Relaxed surfaces of Pt5ZrP (P4/mmm)

Miller indices refer to the conventional cell with roughly a = 4.0 Å, c = 7.0 Å. A slab's termination, or an adsorbate's site, needn't be the most stable one. Unless it was free, the lattice is the bulk crystal's, which may come from another functional.

A (001) slab (4 P, 20 Pt and 4 Zr atoms), relaxed in RPBE:
28
Lattice="5.7284 0 0 0 5.7284 0 0 0 29.0757" pbc="T T F"
P 0 0 7.78
Pt 1.446 1.446 9.004
Pt 4.283 1.446 9.004
Pt 1.446 4.283 9.004
Pt 4.283 4.283 9.004
Zr 2.864 0 10.953
Zr 0 2.864 10.953
Pt 2.864 2.864 11.008
Pt 0 0 11.107
Pt 1.433 1.433 13.084
Pt 4.295 1.433 13.084
Pt 1.433 4.295 13.084
Pt 4.295 4.295 13.084
P 2.864 2.864 14.516
P 0 0 14.56
Pt 1.431 1.431 15.992
Pt 4.297 1.431 15.992
Pt 1.431 4.297 15.992
Pt 4.297 4.297 15.992
Pt 2.864 2.864 17.969
Pt 0 0 18.067
Zr 2.864 0 18.122
Zr 0 2.864 18.122
Pt 1.419 1.419 20.072
Pt 4.31 1.419 20.072
Pt 1.419 4.31 20.072
Pt 4.31 4.31 20.072
P 2.864 2.864 21.296

A (001) slab with H added as an adsorbate (1 H, 4 P, 20 Pt and 4 Zr atoms), relaxed in RPBE with the first 23 atoms held:
29
Lattice="5.7284 0 0 0 5.7284 0 0 0 29.0757" pbc="T T F"
P 0 0 6.53
Pt 1.446 1.446 7.754
Pt 4.283 1.446 7.754
Pt 1.446 4.283 7.754
Pt 4.283 4.283 7.754
Zr 2.864 0 9.703
Zr 0 2.864 9.703
Pt 2.864 2.864 9.758
Pt 0 0 9.857
Pt 1.433 1.433 11.834
Pt 4.295 1.433 11.834
Pt 1.433 4.295 11.834
Pt 4.295 4.295 11.834
P 0 0 13.31
P 2.864 2.864 13.266
Pt 1.431 1.431 14.742
Pt 4.297 1.431 14.742
Pt 1.431 4.297 14.742
Pt 4.297 4.297 14.742
Pt 2.864 2.864 16.719
Pt 0 0 16.817
Zr 2.864 0 16.872
Zr 0 2.864 16.872
Pt 1.436 4.325 18.821
Pt 4.293 4.325 18.821
Pt 1.442 1.465 18.874
Pt 4.286 1.465 18.874
H 0 1.098 19.825
P 2.864 2.933 20.14

A (001) slab with H added as an adsorbate (1 H, 4 P, 20 Pt and 4 Zr atoms), relaxed in RPBE with the first 23 atoms held:
29
Lattice="5.7284 0 0 0 5.7284 0 0 0 29.0757" pbc="T T F"
P 0 0 6.53
Pt 1.446 1.446 7.754
Pt 4.283 1.446 7.754
Pt 1.446 4.283 7.754
Pt 4.283 4.283 7.754
Zr 2.864 0 9.703
Zr 0 2.864 9.703
Pt 2.864 2.864 9.758
Pt 0 0 9.857
Pt 1.433 1.433 11.834
Pt 4.295 1.433 11.834
Pt 1.433 4.295 11.834
Pt 4.295 4.295 11.834
P 0 0 13.31
P 2.864 2.864 13.266
Pt 1.431 1.431 14.742
Pt 4.297 1.431 14.742
Pt 1.431 4.297 14.742
Pt 4.297 4.297 14.742
Pt 2.864 2.864 16.719
Pt 0 0 16.817
Zr 2.864 0 16.872
Zr 0 2.864 16.872
Pt 1.408 1.408 18.835
Pt 4.32 1.408 18.835
Pt 1.408 4.32 18.835
Pt 4.32 4.32 18.836
P 2.864 2.864 19.974
H 2.864 2.864 21.4

A (001) slab with CO added as an adsorbate (1 C, 1 O, 4 P, 20 Pt and 4 Zr atoms), relaxed in RPBE with the first 23 atoms held:
30
Lattice="5.7284 0 0 0 5.7284 0 0 0 29.0757" pbc="T T F"
P 0 0 6.53
Pt 1.446 1.446 7.754
Pt 4.283 1.446 7.754
Pt 1.446 4.283 7.754
Pt 4.283 4.283 7.754
Zr 2.864 0 9.703
Zr 0 2.864 9.703
Pt 2.864 2.864 9.758
Pt 0 0 9.857
Pt 1.433 1.433 11.834
Pt 4.295 1.433 11.834
Pt 1.433 4.295 11.834
Pt 4.295 4.295 11.834
P 0 0 13.31
P 2.864 2.864 13.266
Pt 1.431 1.431 14.742
Pt 4.297 1.431 14.742
Pt 1.431 4.297 14.742
Pt 4.297 4.297 14.742
Pt 2.864 2.864 16.719
Pt 0 0 16.817
Zr 2.864 0 16.872
Zr 0 2.864 16.872
Pt 1.437 4.329 18.798
Pt 4.292 4.329 18.798
Pt 1.432 1.49 18.941
Pt 4.297 1.49 18.941
P 2.864 3.017 20.201
C 0 1.055 20.38
O 0 0.799 21.526

A (001) slab with CO added as an adsorbate (1 C, 1 O, 4 P, 20 Pt and 4 Zr atoms), relaxed in RPBE with the first 23 atoms held:
30
Lattice="5.7284 0 0 0 5.7284 0 0 0 29.0757" pbc="T T F"
P 0 0 6.53
Pt 1.446 1.446 7.754
Pt 4.283 1.446 7.754
Pt 1.446 4.283 7.754
Pt 4.283 4.283 7.754
Zr 2.864 0 9.703
Zr 0 2.864 9.703
Pt 2.864 2.864 9.758
Pt 0 0 9.857
Pt 1.433 1.433 11.834
Pt 4.295 1.433 11.834
Pt 1.433 4.295 11.834
Pt 4.295 4.295 11.834
P 0 0 13.31
P 2.864 2.864 13.266
Pt 1.431 1.431 14.742
Pt 4.297 1.431 14.742
Pt 1.431 4.297 14.742
Pt 4.297 4.297 14.742
Pt 2.864 2.864 16.719
Pt 0 0 16.817
Zr 2.864 0 16.872
Zr 0 2.864 16.872
Pt 1.408 1.408 18.794
Pt 4.273 1.431 18.819
Pt 1.431 4.273 18.819
Pt 4.256 4.256 18.981
P 2.751 2.751 20.18
C 5.027 5.027 20.574
O 5.32 5.32 21.656
